Relaxed point defects in Sn2SeS (Pmc21)

Each is one defect in a periodic cell, named by the atoms that it adds and removes. Nearby atoms may have rearranged, and its site needn't be the most stable one. Unless it was free, the lattice is the bulk crystal's, which may come from another functional.

One Se vacancy (S12Se11Sn24, charge +2), relaxed in r2SCAN+rVV10:
47
Lattice="-4.0344 9.076 0 -12.1032 0 0 0 -4.538 11.3382" pbc="T T T"
Sn -8.11 0.517 0.018
Sn -12.175 0.433 0.052
Sn -4.061 0.427 0.066
Sn -12.194 4.648 0.25
Sn -10.03 1.603 2.744
Sn -6.021 6.137 2.741
Sn -10.029 6.206 2.738
Sn -5.995 1.624 2.751
Sn -1.991 1.593 2.777
Se -12.024 3.567 2.826
Se -3.93 3.559 2.837
Sn -14.075 6.208 2.764
Se -12.054 -1 2.863
Se -3.938 -0.982 2.879
Se -7.969 -0.94 2.85
Se -7.996 3.541 2.857
S -10.103 1.317 5.335
S -5.997 1.339 5.346
S -10.015 5.914 5.314
S -1.938 1.324 5.354
S -6.011 5.818 5.351
S -14.117 5.937 5.355
Sn -12.1 -0.473 5.585
Sn -8.077 -0.378 5.614
Sn -8.074 4.103 5.595
Sn -4.023 4.08 5.575
Sn -4.004 -0.386 5.657
Sn -12.087 4.276 5.73
Sn -2.047 -1.875 8.368
Sn -10.155 -1.617 8.415
Sn -6.044 -1.525 8.417
Sn -6.014 2.865 8.437
Se -8.167 0.993 8.535
Se -3.941 0.997 8.547
Sn -10.005 3.039 8.484
Sn -14.157 3.091 8.546
Se -3.994 5.287 8.543
Se -12.161 5.637 8.501
Se -8.212 5.425 8.569
S -2.145 -1.488 10.954
S -10.142 -1.406 11.031
S -6.117 -1.235 11.007
S -6.122 3.21 11.044
S -10.178 3.274 11.012
S -14.143 3.317 11.084
Sn -4.069 0.419 11.325
Sn -8.15 0.46 11.332

One Se vacancy (S12Se11Sn24, charge -2), relaxed in r2SCAN+rVV10:
47
Lattice="-4.0344 9.076 0 -12.1032 0 0 0 -4.538 11.3382" pbc="T T T"
Sn -1.997 1.543 2.732
Sn -14.069 6.072 2.696
Sn -10.068 6.089 2.66
Sn -10.033 1.546 2.795
Sn -6.042 1.552 2.809
Sn -6.053 6.027 2.842
Se -12.065 -1.09 2.874
Se -8.003 -1.056 2.942
Se -3.965 -1.062 2.917
Se -12.041 3.487 2.856
Se -3.963 3.467 2.94
Se -8.018 3.468 3.019
S -1.953 1.181 5.344
S -14.106 5.76 5.309
S -10.121 5.795 5.293
S -10.093 1.198 5.377
S -6.018 1.214 5.396
S -6.014 5.801 5.432
Sn -12.109 -0.593 5.598
Sn -12.127 4.049 5.555
Sn -4.017 -0.515 5.693
Sn -8.084 -0.523 5.764
Sn -4.004 4.043 5.764
Sn -8.2 4.092 5.888
Sn -1.815 -1.511 8.422
Sn -10.616 3.053 8.376
Sn -6.013 -1.527 8.459
Sn -6.047 2.85 8.459
Sn -13.76 3.059 8.454
Se -3.995 -3.417 8.552
Sn -10.447 -1.232 8.565
Se -8.161 1.003 8.604
Se -3.987 0.982 8.586
Se -12.088 5.525 8.562
Se -4.04 5.539 8.576
Sn -12.048 0.451 10.641
S -10.105 3.349 10.948
S -2.072 -1.19 10.983
S -6.092 3.302 11.031
S -14.149 3.396 11.016
S -10 -1.312 11.121
S -6.058 -1.233 11.056
Sn -4.067 -4.01 11.215
Sn -12.145 -4.023 11.303
Sn -8.072 -3.969 11.313
Sn -8.091 0.504 11.293
Sn -4.038 0.517 11.3

One Se vacancy (S12Se11Sn24, charge +1, atomic moments summing to 0.5 μB), loosely relaxed in r2SCAN+rVV10:
47
Lattice="-4.0344 9.076 0 -12.1032 0 0 0 -4.538 11.3382" pbc="T T T"
Sn -8.093 0.512 0.025
Sn -12.161 4.773 0.158
Sn -10.029 6.208 2.731
Se -7.97 -0.929 2.841
Sn -10.043 1.63 2.765
Sn -5.996 1.647 2.774
Sn -1.961 1.613 2.756
Se -12.021 3.591 2.816
Sn -6.023 6.143 2.767
Sn -14.064 6.208 2.767
Se -12.049 -0.998 2.855
Se -3.938 -0.964 2.884
Se -8.005 3.557 2.902
Se -3.92 3.569 2.852
S -10.019 5.925 5.32
S -10.093 1.308 5.356
S -5.987 1.345 5.371
S -1.934 1.295 5.359
S -6.003 5.827 5.379
S -14.106 5.932 5.367
Sn -12.096 -0.495 5.588
Sn -8.065 -0.383 5.621
Sn -4.009 4.08 5.607
Sn -3.999 -0.393 5.664
Sn -8.098 4.12 5.691
Sn -12.066 4.275 5.669
Sn -1.989 -1.798 8.322
Sn -10.126 -1.667 8.434
Sn -5.999 -1.504 8.431
Se -8.277 0.904 8.536
Se -3.955 1.003 8.548
Sn -10.44 2.676 8.487
Sn -6.057 2.859 8.457
Se -4.071 5.29 8.53
Se -12.112 5.581 8.501
Sn -13.913 2.924 8.562
Se -8.121 5.568 8.559
S -2.082 -1.363 10.957
S -6.1 -1.204 11.021
S -10.169 3.299 10.978
S -10.187 -1.414 11.051
S -6.169 3.201 11.056
S -14.127 3.328 11.086
Sn -12.178 -4.107 11.317
Sn -4.075 -4.073 11.314
Sn -8.17 0.443 11.312
Sn -4.035 0.461 11.307

One Se vacancy (S12Se11Sn24, charge -1, atomic moments summing to 0.5 μB), relaxed in r2SCAN+rVV10:
47
Lattice="-4.0344 9.076 0 -12.1032 0 0 0 -4.538 11.3382" pbc="T T T"
Sn -14.035 6.077 2.711
Sn -10.067 6.076 2.695
Sn -10.053 1.579 2.785
Sn -6.005 1.589 2.779
Sn -1.956 1.577 2.768
Sn -6.031 6.102 2.773
Se -12.047 -1.051 2.853
Se -7.978 -1.026 2.891
Se -3.968 -1.032 2.901
Se -12.019 3.508 2.924
Se -8.001 3.5 2.947
Se -3.934 3.515 2.906
S -14.091 5.847 5.342
S -10.066 5.8 5.33
S -10.08 1.2 5.376
S -1.944 1.213 5.362
S -6.014 1.254 5.365
S -6.012 5.808 5.383
Sn -12.099 -0.609 5.587
Sn -8.055 -0.509 5.635
Sn -4.014 -0.473 5.663
Sn -12.078 4.077 5.703
Sn -8.101 4.069 5.729
Sn -3.969 4.079 5.69
Sn -1.987 -1.661 8.328
Sn -6.042 -1.472 8.438
Sn -10.085 -1.485 8.527
Sn -6.044 2.925 8.457
Sn -13.936 2.995 8.497
Se -8.113 0.925 8.582
Se -3.979 1.057 8.562
Sn -10.819 2.201 8.566
Se -4.064 5.489 8.575
Se -12.14 5.64 8.574
Se -8.085 5.624 8.563
S -1.984 -1.136 10.878
S -10.201 3.326 10.894
S -6.051 -1.197 11.042
S -6.135 3.309 11.039
S -14.183 3.431 11.04
S -10.134 -1.198 11.098
Sn -12.03 0.719 11.073
Sn -4.11 -4.027 11.237
Sn -12.201 -3.975 11.333
Sn -8.092 -3.971 11.321
Sn -8.082 0.521 11.308
Sn -3.99 0.52 11.294

One Sn vacancy (S12Se12Sn23, charge -2), loosely relaxed in r2SCAN+rVV10:
47
Lattice="-4.0344 9.076 0 -12.1032 0 0 0 -4.538 11.3382" pbc="T T T"
Sn -8.205 0.349 0.016
Sn -10.046 1.593 2.688
Sn -5.973 1.635 2.748
Sn -1.998 1.61 2.706
Sn -10.041 6.102 2.744
Sn -14.078 6.154 2.731
Sn -5.985 6.16 2.695
Se -12.019 -0.973 2.808
Se -7.963 -1.018 2.896
Se -3.966 -1.031 2.895
Se -12.022 3.512 2.9
Se -7.992 3.528 2.878
Se -3.944 3.56 2.917
S -10.051 1.276 5.307
S -1.977 1.273 5.316
S -10.062 5.792 5.343
S -14.059 5.872 5.337
S -6.036 5.872 5.322
S -6.005 1.322 5.352
Sn -12.094 -0.491 5.573
Sn -8.045 -0.411 5.682
Sn -4.016 -0.401 5.692
Sn -12.114 4.083 5.672
Sn -8.045 4.098 5.654
Sn -4.027 4.23 5.836
Sn -10.098 2.887 8.41
Sn -10.127 -1.658 8.455
Sn -1.962 -1.668 8.453
Sn -6.044 -1.62 8.493
Se -12.159 0.963 8.509
Se -8.126 0.965 8.518
Se -4.089 1.01 8.559
Sn -14.133 2.962 8.564
Sn -6.057 2.967 8.562
Se -12.127 5.506 8.585
Se -8.12 5.517 8.564
Se -4.083 5.517 8.559
S -10.17 -1.23 10.997
S -2.087 -1.232 11.033
S -10.174 3.197 11.007
S -6.115 -1.214 11.056
S -14.097 3.141 11.08
S -6.252 3.141 11.071
Sn -4.056 -4.197 11.334
Sn -12.181 0.544 11.281
Sn -8.146 0.535 11.305
Sn -4.078 0.504 11.328

One Sn vacancy (S12Se12Sn23, charge -1, atomic moments summing to 0.7 μB), relaxed in r2SCAN+rVV10:
47
Lattice="-4.0344 9.076 0 -12.1032 0 0 0 -4.538 11.3382" pbc="T T T"
Sn -8.195 0.317 0.015
Sn -4.049 0.315 0.011
Sn -4.069 5.018 0.001
Sn -10.054 1.614 2.701
Sn -2.001 1.624 2.719
Sn -5.989 6.182 2.721
Se -12.028 -0.937 2.789
Sn -5.982 1.663 2.757
Sn -10.044 6.125 2.751
Sn -14.086 6.181 2.753
Se -7.967 -0.992 2.879
Se -3.975 -1.005 2.888
Se -12.034 3.535 2.867
Se -8.002 3.555 2.856
Se -3.952 3.585 2.894
S -10.057 1.304 5.321
S -1.988 1.294 5.326
S -10.074 5.816 5.344
S -6.039 5.893 5.34
S -6.014 1.359 5.36
S -14.075 5.897 5.352
Sn -12.102 -0.472 5.554
Sn -12.126 4.101 5.636
Sn -8.056 4.114 5.627
Sn -8.049 -0.387 5.656
Sn -4.03 -0.378 5.677
Sn -4.037 4.228 5.785
Sn -10.098 2.867 8.429
Sn -10.128 -1.673 8.497
Sn -1.961 -1.688 8.487
Sn -6.046 -1.642 8.5
Se -12.146 0.942 8.478
Se -8.122 0.941 8.493
Se -4.076 0.984 8.54
Se -12.125 5.496 8.548
Se -8.094 5.505 8.547
Sn -14.139 2.936 8.582
Sn -6.059 2.937 8.582
Se -4.062 5.502 8.587
S -10.15 -1.253 11.025
S -10.161 3.166 11.02
S -6.11 -1.242 11.063
S -2.072 -1.243 11.053
S -14.06 3.075 11.09
S -6.266 3.087 11.083
Sn -12.172 0.544 11.276
Sn -8.123 0.517 11.296

One interstitial S atom (S13Se12Sn24, charge -2), loosely relaxed in r2SCAN+rVV10:
49
Lattice="-4.0344 9.076 0 -12.1032 0 0 0 -4.538 11.3382" pbc="T T T"
Sn -11.994 0.65 0.026
S -9.448 1.469 0.419
Sn -6.046 1.554 2.663
Sn -14.117 6.042 2.747
Sn -1.949 1.551 2.762
Sn -10.044 6.084 2.762
Sn -5.98 6.143 2.754
Se -8.047 -1.082 2.921
Se -3.931 -1.018 2.907
Se -11.961 -0.937 2.947
Sn -9.973 1.577 2.944
Se -12.026 3.54 2.859
Se -3.982 3.469 2.881
Se -7.933 3.58 2.957
S -6.046 1.269 5.282
S -14.118 5.8 5.327
S -10.043 5.781 5.339
S -2.002 1.271 5.382
S -5.984 5.829 5.371
Sn -4.061 -0.461 5.679
Sn -12.076 -0.422 5.735
S -10.04 1.311 5.733
Sn -12.099 4.096 5.709
Sn -8.011 4.058 5.658
Sn -4.045 4.073 5.652
Sn -8.089 -0.415 5.792
Sn -14.376 2.848 8.297
Sn -10.009 -1.505 8.449
Sn -1.995 -1.523 8.419
Sn -10.015 2.962 8.446
Sn -6.001 2.953 8.437
Sn -6.137 -1.767 8.507
Se -4.241 0.797 8.498
Se -8.013 1.055 8.549
Se -12.281 5.424 8.523
Se -8.036 5.526 8.548
Se -12.045 -3.352 8.618
Se -12.26 1.14 8.576
S -14.837 2.928 10.834
S -10.261 -0.494 10.891
S -6.14 -1.515 11.017
S -2.113 -1.127 10.98
S -6.055 3.275 10.972
S -9.595 3.151 11.051
Sn -12.391 3.895 11.22
Sn -3.878 -4.009 11.308
Sn -4.321 0.329 11.332
Sn -12.391 0.752 11.296
Sn -8.104 0.924 11.326

One interstitial S atom (S13Se12Sn24, charge -1, atomic moments summing to 0.7 μB), loosely relaxed in r2SCAN+rVV10:
49
Lattice="-4.0344 9.076 0 -12.1032 0 0 0 -4.538 11.3382" pbc="T T T"
Sn -11.906 0.649 0
Sn -8.128 5.195 0.016
Sn -12.303 8.233 0.157
S -9.139 1.389 0.373
Sn -6.069 1.584 2.674
Sn -5.983 6.19 2.745
Sn -1.945 1.593 2.761
Se -12.016 3.578 2.822
Sn -14.145 6.01 2.758
Sn -10.015 6.077 2.768
Se -8.056 -1.122 2.948
Se -3.944 -0.985 2.886
Se -11.965 -0.95 2.923
Sn -9.973 1.61 2.902
Se -4.002 3.48 2.885
Se -7.954 3.603 2.966
S -6.052 1.304 5.286
S -14.135 5.806 5.322
S -10.035 5.841 5.336
S -1.995 1.301 5.363
S -5.995 5.861 5.36
Sn -12.078 -0.398 5.704
Sn -4.065 -0.43 5.652
S -10.053 1.367 5.673
Sn -8.021 4.115 5.678
Sn -4.068 4.08 5.655
Sn -12.091 4.154 5.718
Sn -8.104 -0.315 5.866
Sn -14.292 2.868 8.298
Sn -10.017 -1.632 8.363
Sn -2.019 -1.536 8.409
Sn -10.061 2.945 8.393
Sn -6.156 -1.732 8.467
Se -4.231 0.854 8.505
Sn -6.03 2.965 8.462
Se -12.251 5.374 8.49
Se -12.085 -3.412 8.583
Se -12.224 1.104 8.591
Se -8.046 1.065 8.596
Se -8.079 5.572 8.565
S -14.747 2.926 10.849
S -10.286 -0.756 10.868
S -6.227 -1.323 10.996
S -2.146 -1.175 11
S -9.747 3.221 11.024
S -6.08 3.364 11.007
Sn -3.94 -3.978 11.326
Sn -4.282 0.427 11.33
Sn -12.356 0.593 11.308

One interstitial Se atom (S12Se13Sn24, charge -2), loosely relaxed in r2SCAN+rVV10:
49
Lattice="-4.0344 9.076 0 -12.1032 0 0 0 -4.538 11.3382" pbc="T T T"
Sn -8.072 0.502 0.039
Sn -8.065 5.27 0.007
Sn -12.1 4.897 0.062
Se -12.017 1.595 0.546
Sn -10.147 1.523 2.644
Sn -1.908 1.632 2.703
Sn -6.049 6.041 2.738
Sn -5.999 1.687 2.805
Sn -14.044 6.107 2.809
Sn -10.036 6.226 2.752
Se -12.024 -1.069 2.894
Se -3.951 -0.961 2.918
Se -8.018 3.589 2.866
Se -3.965 3.664 2.876
Se -7.967 -0.937 2.957
Se -12.02 3.58 3.103
S -6.068 5.835 5.341
S -10.1 1.314 5.437
S -6.01 1.381 5.385
S -10.044 5.849 5.357
S -14.057 5.896 5.376
S -1.965 1.337 5.456
Sn -8.091 4.084 5.592
Sn -8.102 -0.356 5.715
Sn -4.002 -0.359 5.679
Sn -12.112 -0.356 5.782
Sn -12.084 4.135 5.759
Sn -4.019 4.224 5.787
Sn -6.135 3.028 8.332
Sn -10.051 -1.587 8.399
Sn -2.011 -1.619 8.394
Sn -6.081 -1.507 8.388
Sn -10.115 2.914 8.398
Se -8.105 1.065 8.528
Sn -14.045 2.887 8.489
Se -8.182 5.623 8.542
Se -4.063 5.582 8.491
Se -12.136 0.907 8.574
Se -4.137 1.089 8.572
Se -12.121 5.581 8.629
S -9.865 -1.017 10.897
S -6.638 3.344 10.868
S -6.171 -1.119 10.976
S -2.269 -1.114 10.958
S -10.137 3.346 11.021
S -13.543 2.981 11.074
Sn -4.036 3.678 11.208
Sn -4.246 -3.874 11.294
Sn -4.18 0.502 11.332

One interstitial Se atom (S12Se13Sn24, charge -1, atomic moments summing to 0.7 μB), loosely relaxed in r2SCAN+rVV10:
49
Lattice="-4.0344 9.076 0 -12.1032 0 0 0 -4.538 11.3382" pbc="T T T"
Sn -4.137 4.95 0.009
Sn -12.073 5.173 0.019
Sn -4.08 8.03 0.299
Se -12.02 1.447 0.479
Sn -10.147 1.512 2.676
Sn -1.9 1.64 2.684
Sn -6.017 1.657 2.792
Se -3.973 3.644 2.847
Sn -14.016 6.038 2.826
Sn -6.105 5.965 2.766
Sn -10.034 6.227 2.752
Se -7.994 -0.956 2.92
Se -3.938 -0.97 2.902
Se -8.037 3.561 2.87
Se -12.043 -1.156 3.041
Se -12.006 3.581 3.021
S -6.098 5.829 5.339
S -10.105 1.322 5.431
S -6.016 1.353 5.365
S -1.972 1.368 5.433
S -14.039 5.868 5.369
S -10.04 5.851 5.357
Sn -8.104 4.075 5.605
Sn -8.106 -0.369 5.689
Sn -3.997 -0.37 5.654
Sn -12.063 4.104 5.698
Sn -4.031 4.236 5.771
Sn -12.13 -0.303 5.864
Sn -6.091 3.013 8.3
Sn -10.088 -1.579 8.394
Sn -1.967 -1.619 8.434
Sn -6.054 -1.505 8.371
Sn -14.08 2.953 8.357
Sn -10.074 2.967 8.383
Se -8.113 1.054 8.53
Se -4.073 5.53 8.456
Se -8.074 -3.444 8.603
Se -12.114 1.017 8.578
Se -4.089 1.136 8.61
Se -8.13 5.643 8.564
S -6.542 3.291 10.84
S -10.003 -0.98 10.903
S -6.167 -1.141 10.974
S -2.115 -1.075 11.025
S -13.71 3.105 10.96
S -10.162 3.402 11.015
Sn -8.115 -3.948 11.335
Sn -4.184 -3.886 11.302
Sn -8.104 0.701 11.333

One interstitial Sn atom (S12Se12Sn25, charge +4), loosely relaxed in r2SCAN+rVV10:
49
Lattice="-4.0344 9.076 0 -12.1032 0 0 0 -4.538 11.3382" pbc="T T T"
Sn -8.095 0.534 0.009
Sn -8.108 5.002 0.03
Sn -4.236 4.998 0.102
Sn -12.426 2.379 0.956
Se -12.025 -0.958 2.804
Se -8.008 -0.991 2.835
Sn -6.031 1.593 2.777
Sn -14.053 6.116 2.76
Sn -10.012 6.183 2.796
Sn -5.973 6.183 2.81
Se -3.836 -0.864 2.887
Sn -9.874 1.589 2.89
Se -3.942 3.466 2.862
Se -7.94 3.561 2.912
Sn -2.227 1.378 3.008
Se -11.783 3.84 2.994
S -10.009 1.276 5.392
S -6.014 1.271 5.376
S -14.142 5.917 5.367
S -5.972 5.877 5.378
S -10.001 5.964 5.388
S -1.923 1.294 5.452
Sn -12.022 -0.485 5.598
Sn -4.03 4.093 5.628
Sn -8.035 -0.489 5.652
Sn -4.057 -0.454 5.722
Sn -8.059 4.166 5.682
Sn -12.115 4.32 5.872
Sn -1.967 -1.707 8.271
Sn -6.123 2.676 8.272
Sn -14.142 2.865 8.309
Sn -9.997 2.954 8.342
Sn -10.164 -1.721 8.388
Sn -6.038 -1.61 8.438
Se -12.068 1.087 8.428
Se -8.057 5.556 8.549
Se -8.209 0.861 8.575
Se -4.055 0.896 8.615
Se -4.119 5.347 8.599
Se -12.17 5.519 8.563
S -1.973 -0.956 10.909
S -10.31 -1.166 11.018
S -14.125 3.15 11.002
S -6.26 3.071 11.013
S -10.117 3.366 10.989
S -6.162 -1.314 11.068
Sn -12.045 1.002 11.093
Sn -4.154 4.366 11.107
Sn -4.102 -3.982 11.263

One interstitial Sn atom (S12Se12Sn25, charge +2), loosely relaxed in r2SCAN+rVV10:
49
Lattice="-4.0344 9.076 0 -12.1032 0 0 0 -4.538 11.3382" pbc="T T T"
Sn -8.155 0.445 0.022
Sn -4.097 0.474 0.02
Sn -12.164 4.817 0.262
Sn -9.946 1.778 2.525
Sn -6.016 6.206 2.529
Sn -14.082 6.244 2.611
Se -11.985 -0.887 2.742
Sn -5.965 1.633 2.698
Sn -2.033 1.582 2.715
Sn -10.059 6.121 2.688
Se -3.948 3.571 2.847
Se -7.863 3.689 2.761
Se -4.016 -1.068 2.871
Se -7.961 -1.016 2.864
Se -12.071 3.474 2.99
S -9.466 1.595 5.135
S -5.932 5.941 5.216
S -2.262 1.217 5.26
S -5.954 1.298 5.306
S -10.01 5.755 5.316
S -14.338 6.098 5.29
Sn -12.29 -1.21 5.376
Sn -8.068 3.977 5.517
Sn -7.909 -0.411 5.62
Sn -4.038 4.049 5.58
Sn -4.108 -0.538 5.654
Sn -12.227 4.543 5.715
Sn -11.828 1.602 6.238
Sn -6.037 -1.661 8.414
Sn -10.086 -1.595 8.442
Sn -6.03 2.937 8.405
Sn -2.022 -1.604 8.489
Se -8.11 1.02 8.505
Se -4.097 0.953 8.549
Sn -14.187 2.888 8.545
Se -12.161 5.503 8.531
Se -4.07 5.524 8.501
Sn -9.992 3.049 8.59
Se -8.149 5.431 8.56
Se -12.232 0.866 8.814
S -6.143 -1.274 10.993
S -6.114 3.323 11.014
S -10.112 -1.304 11.058
S -2.151 -1.348 11.084
S -10.192 3.243 11.107
S -14.226 3.304 11.078
Sn -12.203 -3.974 11.246
Sn -4.132 0.445 11.297
Sn -8.109 0.495 11.254

One interstitial Sn atom (S12Se12Sn25, charge +3, atomic moments summing to 0.7 μB), loosely relaxed in r2SCAN+rVV10:
49
Lattice="-4.0344 9.076 0 -12.1032 0 0 0 -4.538 11.3382" pbc="T T T"
Sn -4.08 0.474 0.01
Sn -8.123 0.39 0.073
Sn -12.158 4.765 0.256
Sn -2.02 1.64 2.644
Sn -9.971 1.78 2.588
Sn -14.065 6.217 2.566
Sn -6.021 6.211 2.555
Sn -5.995 1.635 2.665
Sn -10.041 6.19 2.674
Se -8 -0.979 2.847
Se -11.984 -0.925 2.79
Se -3.98 3.566 2.802
Se -7.901 3.676 2.789
Se -3.985 -1.011 2.879
Se -12.064 3.548 2.958
S -2.35 1.429 5.249
S -9.593 1.651 5.234
S -5.93 5.924 5.239
S -5.996 1.321 5.292
S -14.245 5.866 5.267
S -10.006 5.86 5.329
Sn -12.138 -1.421 5.395
Sn -4.072 3.869 5.555
Sn -8.082 4.041 5.567
Sn -4.108 -0.486 5.661
Sn -7.973 -0.36 5.652
Sn -12.092 4.522 5.825
Sn -12.029 1.482 6.123
Sn -10.101 -1.609 8.442
Sn -6.022 -1.629 8.422
Sn -6.04 2.932 8.431
Sn -2.03 -1.626 8.465
Se -8.111 0.989 8.506
Se -4.074 0.978 8.537
Se -12.153 5.518 8.517
Se -4.085 5.502 8.507
Sn -14.201 2.977 8.56
Sn -9.997 3.009 8.573
Se -8.108 5.494 8.552
Se -12.151 1.021 8.733
S -10.119 -1.348 11.041
S -6.131 -1.282 10.992
S -2.12 -1.341 11.049
S -6.113 3.298 11.033
S -10.145 3.243 11.099
S -14.219 3.281 11.089
Sn -12.189 -3.994 11.25
Sn -8.109 0.458 11.275
Sn -4.126 0.453 11.288

One interstitial Sn atom (S12Se12Sn25, charge +1, atomic moments summing to 0.6 μB), loosely relaxed in r2SCAN+rVV10:
49
Lattice="-4.0344 9.076 0 -12.1032 0 0 0 -4.538 11.3382" pbc="T T T"
Sn -8.133 0.443 0.023
Sn -4.085 0.496 0.005
Sn -12.14 4.884 0.231
Sn -9.934 1.686 2.534
Sn -6.061 6.17 2.52
Sn -5.999 1.612 2.694
Sn -2.025 1.656 2.691
Sn -14.128 6.191 2.733
Sn -9.994 6.153 2.704
Se -7.918 3.607 2.777
Se -3.994 3.595 2.818
Se -7.966 -1.059 2.866
Se -12.057 -0.963 2.853
Se -3.966 -0.99 2.861
Se -11.991 3.474 2.968
S -9.46 1.484 5.09
S -6.093 5.779 5.133
S -5.978 1.273 5.301
S -2.389 1.569 5.257
S -9.9 5.859 5.312
S -14.448 6.066 5.373
Sn -12.418 -1.345 5.525
Sn -7.924 -0.478 5.609
Sn -4.005 -0.436 5.644
Sn -4.135 3.927 5.572
Sn -8.097 3.978 5.596
Sn -12.139 4.571 5.694
Sn -11.905 1.55 6.033
Sn -10.08 -1.604 8.432
Sn -5.998 -1.635 8.408
Sn -6.027 2.943 8.401
Sn -1.998 -1.566 8.491
Se -8.082 0.988 8.512
Se -4.06 0.968 8.541
Sn -14.151 2.95 8.531
Se -12.13 5.508 8.536
Se -8.087 5.477 8.55
Se -4.079 5.523 8.543
Sn -9.99 2.991 8.552
Se -12.173 0.955 8.737
S -10.126 -1.3 11.037
S -6.115 -1.275 10.988
S -6.113 3.328 11.007
S -2.1 -1.288 11.105
S -14.205 3.282 11.085
S -10.143 3.274 11.099
Sn -12.184 -4.004 11.285
Sn -8.108 0.457 11.283
Sn -4.114 0.472 11.303

S in place of one Sn atom (S13Se12Sn23, charge +2), loosely relaxed in r2SCAN+rVV10:
48
Lattice="-4.0344 9.076 0 -12.1032 0 0 0 -4.538 11.3382" pbc="T T T"
Sn -12.168 0.361 0.009
Sn -8.189 0.456 0.031
Sn -1.943 1.569 2.705
Sn -5.988 1.719 2.713
Sn -10.116 6.193 2.663
Se -3.917 -1.052 2.817
Se -8.069 -0.946 2.815
Se -7.659 3.948 2.816
Sn -14.013 6.061 2.778
Se -4.039 7.784 2.812
Se -11.894 3.449 2.864
Se -3.878 3.545 2.881
S -10.245 1.864 3.139
Sn -6.118 6.136 3.064
S -10.107 1.445 5.156
S -6.005 1.307 5.299
S -1.959 1.288 5.31
S -10.076 5.974 5.298
S -14.062 5.821 5.355
S -5.942 5.887 5.504
Sn -7.98 -0.436 5.558
Sn -12.117 -0.404 5.722
Sn -4.022 -0.393 5.706
Sn -3.94 4.053 5.719
Sn -12.048 4.213 5.829
Sn -8.099 4.255 5.774
Sn -10.122 -1.693 8.441
Sn -6.079 -1.641 8.415
Se -8.18 0.94 8.441
Sn -6.082 2.85 8.419
Sn -14.131 2.875 8.434
Sn -2.002 -1.674 8.472
Se -4.079 0.942 8.513
Se -12.132 0.962 8.496
Sn -10.097 2.928 8.474
Se -12.155 5.48 8.537
Se -8.134 5.497 8.532
Se -4.106 5.424 8.57
S -10.157 -1.38 11.045
S -6.143 -1.291 10.994
S -2.082 -1.315 11.046
S -6.152 3.142 11.025
S -14.195 3.172 11.017
S -10.185 3.25 11.046
Sn -8.18 0.442 11.219
Sn -4.089 -4.161 11.32
Sn -12.125 0.391 11.263
Sn -4.095 0.44 11.28

S in place of one Sn atom (S13Se12Sn23, charge +1, atomic moments summing to 0.7 μB), loosely relaxed in r2SCAN+rVV10:
48
Lattice="-4.0344 9.076 0 -12.1032 0 0 0 -4.538 11.3382" pbc="T T T"
Sn -12.169 0.382 0.032
Sn -8.173 0.459 0.018
Sn -1.971 1.566 2.731
Sn -6.01 1.701 2.723
Sn -10.053 6.197 2.701
Se -3.906 -1.026 2.834
Se -8.015 -0.93 2.818
Se -7.814 3.761 2.838
Sn -14.006 6.121 2.802
Sn -6.024 6.088 2.766
Se -11.927 3.461 2.906
Se -3.878 3.534 2.884
Se -16.033 7.913 2.864
S -10.36 1.809 3.172
S -10.173 1.397 5.171
S -5.993 1.306 5.317
S -1.951 1.267 5.325
S -5.961 5.885 5.342
S -10.061 5.953 5.321
S -14.047 5.825 5.378
Sn -12.154 -0.522 5.644
Sn -7.988 -0.412 5.555
Sn -4.012 -0.433 5.645
Sn -8.049 4.213 5.629
Sn -3.997 4.105 5.686
Sn -12.049 4.204 5.828
Sn -10.115 -1.667 8.446
Sn -6.058 -1.641 8.429
Sn -6.078 2.871 8.429
Sn -2.003 -1.675 8.461
Se -4.088 0.945 8.546
Se -12.134 0.957 8.523
Se -8.173 0.955 8.488
Sn -14.125 2.868 8.464
Sn -10.093 2.94 8.491
Se -12.154 5.5 8.54
Se -8.127 5.499 8.537
Se -4.095 5.444 8.567
S -6.141 -1.28 11.016
S -2.079 -1.289 11.045
S -6.138 3.187 11.038
S -10.161 -1.362 11.05
S -14.194 3.185 11.054
S -10.171 3.264 11.064
Sn -4.091 -4.126 11.334
Sn -12.134 0.416 11.274
Sn -8.174 0.416 11.288
Sn -4.102 0.451 11.321

Se in place of one Sn atom (S12Se13Sn23, charge +2), loosely relaxed in r2SCAN+rVV10:
48
Lattice="-4.0344 9.076 0 -12.1032 0 0 0 -4.538 11.3382" pbc="T T T"
Sn -12.178 0.373 0
Sn -8.185 0.449 0.01
Sn -1.961 1.558 2.714
Sn -5.997 1.657 2.723
Sn -10.083 6.222 2.686
Se -3.898 -1.025 2.824
Se -8.056 -0.946 2.831
Se -11.941 3.528 2.848
Se -7.806 3.786 2.828
Sn -14.011 6.071 2.807
Se -3.993 7.836 2.826
Se -3.896 3.514 2.883
Sn -6.091 6.092 2.923
Se -10.107 1.922 3.088
S -10.056 1.415 5.242
S -6.003 1.294 5.314
S -1.945 1.275 5.317
S -10.067 5.972 5.313
S -14.073 5.819 5.376
S -5.946 5.894 5.423
Sn -7.966 -0.455 5.6
Sn -12.136 -0.453 5.686
Sn -4.016 -0.418 5.685
Sn -3.978 4.059 5.71
Sn -12.052 4.21 5.82
Sn -8.075 4.275 5.792
Sn -10.127 -1.691 8.449
Sn -6.081 -1.632 8.425
Sn -14.136 2.873 8.437
Sn -6.079 2.85 8.422
Sn -2.002 -1.662 8.455
Se -8.177 0.945 8.467
Se -4.083 0.937 8.528
Se -12.127 0.972 8.497
Sn -10.098 2.929 8.475
Se -12.157 5.478 8.535
Se -8.127 5.52 8.534
Se -4.113 5.433 8.562
S -6.153 -1.296 11.006
S -2.09 -1.293 11.026
S -14.2 3.178 11.019
S -6.155 3.165 11.023
S -10.182 3.259 11.047
S -10.171 -1.364 11.054
Sn -8.182 0.437 11.239
Sn -4.092 -4.143 11.321
Sn -12.142 0.424 11.256
Sn -4.112 0.438 11.294
